Relaxed point defects in SrOF (C2/m)

Each is one defect in a periodic cell, named by the atoms that it adds and removes. Nearby atoms may have rearranged, and its site needn't be the most stable one. Unless it was free, the lattice is the bulk crystal's, which may come from another functional.

K in place of one Sr atom (F16KO16Sr15, atomic moments summing to 0.9 μB), loosely relaxed in r2SCAN+rVV10:
48
Lattice="2.793 6.6247 6.504 9.5748 2.2082 -0.0111 -5.9846 4.4165 -6.5004" pbc="T T T"
Sr -0.933 4.416 -4.951
Sr 2.261 6.622 -4.941
F 4.639 6.625 -4.224
F 1.48 4.389 -4.1
F -1.703 6.622 -4.099
F 5.426 4.313 -2.492
F -1.008 4.419 -2.456
F 1.891 6.617 -2.488
F -1.021 8.84 -2.452
F 5.445 8.927 -2.499
K 4.49 6.621 -1.664
Sr 1.378 4.401 -1.604
Sr 7.735 4.432 -1.607
Sr -1.814 6.63 -1.614
Sr 1.368 8.829 -1.583
Sr 4.582 11.05 -1.598
O 0.003 1.493 -0.029
O 0.006 2.976 -0.006
O 6.4 2.965 -0.002
O 3.208 3.628 -0.022
O 0.011 5.877 0.004
O 6.458 5.902 0.044
O 6.473 7.348 0.017
O 0.009 7.353 0.005
O 3.218 9.615 -0.032
O 0.022 10.286 -0.012
O 6.411 10.274 -0.016
O 6.398 11.763 -0.029
O 3.126 5.089 0.088
O 3.134 8.15 0.084
Sr 1.854 2.199 1.567
Sr 5.049 4.415 1.564
Sr 1.852 6.636 1.601
Sr 8.285 6.625 1.616
Sr -1.34 8.837 1.567
Sr 5.052 8.823 1.551
F 1.061 4.432 2.431
F 7.464 4.432 2.42
F 4.259 6.62 2.431
F 1.07 8.847 2.425
F 7.431 8.813 2.417
F 4.958 8.817 4.044
F 1.771 6.641 4.072
F 8.159 6.618 4.071
Sr 4.164 6.623 4.938
Sr 7.359 8.811 4.909
O 6.006 7.361 6.492
O 9.203 8.1 6.486

K in place of one Sr atom (F32KO32Sr31, charge -1), relaxed in r2SCAN+rVV10:
96
Lattice="5.9846 8.8329 6.5004 5.9846 -8.8329 6.5004 12.7664 0 -0.0147" pbc="T T T"
Sr 5.024 -0.002 1.55
Sr 11.402 -0.003 1.563
F 13.789 -0.002 2.275
F 4.261 -2.204 2.412
F 10.618 -2.238 2.407
F 7.429 -0.003 2.414
F 4.264 2.2 2.411
F 10.615 2.233 2.407
F 11.322 -4.423 4.041
F 14.602 -2.328 3.982
F 8.138 -2.217 4.045
F 4.977 -0.002 4.036
F 11.065 -0.002 4.007
F 8.136 2.211 4.046
F 14.607 2.326 3.98
F 11.321 4.417 4.041
F 4.939 -4.405 4.057
F 4.942 4.404 4.056
Sr 10.537 -6.622 4.917
Sr 16.907 -6.612 4.915
Sr 7.339 -4.413 4.916
Sr 13.726 -4.414 4.905
Sr 10.549 -2.205 4.927
Sr 16.884 -2.171 4.919
Sr 7.365 -0.004 4.91
K 13.675 0 4.879
Sr 10.547 2.199 4.928
Sr 16.89 2.171 4.915
Sr 7.34 4.408 4.916
Sr 13.726 4.409 4.904
Sr 10.539 6.616 4.916
Sr 16.907 6.609 4.916
O 9.177 -8.086 6.474
O 15.557 -8.085 6.485
O 5.973 -7.361 6.474
O 12.371 -7.382 6.482
O 5.979 -5.862 6.482
O 12.365 -5.883 6.489
O 9.175 -5.167 6.485
O 15.549 -5.171 6.482
O 9.165 -3.668 6.493
O 15.554 -3.673 6.489
O 12.36 -3.03 6.483
O 5.974 -2.948 6.478
O 5.999 -1.449 6.484
O 9.156 -0.752 6.505
O 9.155 0.747 6.506
O 6.001 1.446 6.483
O 5.976 2.945 6.478
O 12.362 3.024 6.479
O 9.166 3.664 6.494
O 15.556 3.669 6.487
O 9.175 5.163 6.486
O 15.55 5.167 6.481
O 5.98 5.858 6.482
O 12.366 5.878 6.49
O 5.973 7.356 6.473
O 12.372 7.376 6.482
O 9.177 8.081 6.475
O 15.557 8.082 6.485
O 12.264 -1.541 6.609
O 15.627 -0.75 6.57
O 15.634 0.747 6.557
O 12.262 1.536 6.613
Sr 17.384 -4.403 8.045
Sr 14.194 -2.183 8.022
Sr 14.197 2.176 8.018
Sr 17.384 4.398 8.044
Sr 7.811 -6.628 8.061
Sr 14.197 -6.621 8.059
Sr 11.004 -4.415 8.063
Sr 7.801 -2.213 8.056
Sr 10.986 -0.003 8.071
Sr 17.421 -0.001 8.068
Sr 7.8 2.209 8.056
Sr 11.005 4.41 8.063
Sr 7.811 6.624 8.063
Sr 14.199 6.616 8.058
F 13.412 -4.412 8.931
F 19.756 -4.397 8.899
F 16.621 -2.21 8.943
F 13.376 -0.003 8.95
F 19.824 -0.002 8.933
F 16.62 2.206 8.943
F 13.412 4.405 8.93
F 19.756 4.393 8.9
F 10.169 -2.222 8.954
F 10.169 2.216 8.954
F 14.126 -2.207 10.54
F 20.487 -2.21 10.546
F 14.126 2.203 10.539
F 20.486 2.205 10.546
F 10.898 -0.002 10.563
F 17.326 -0.002 10.561
Sr 13.316 -0.002 11.424
Sr 19.715 -0.003 11.421
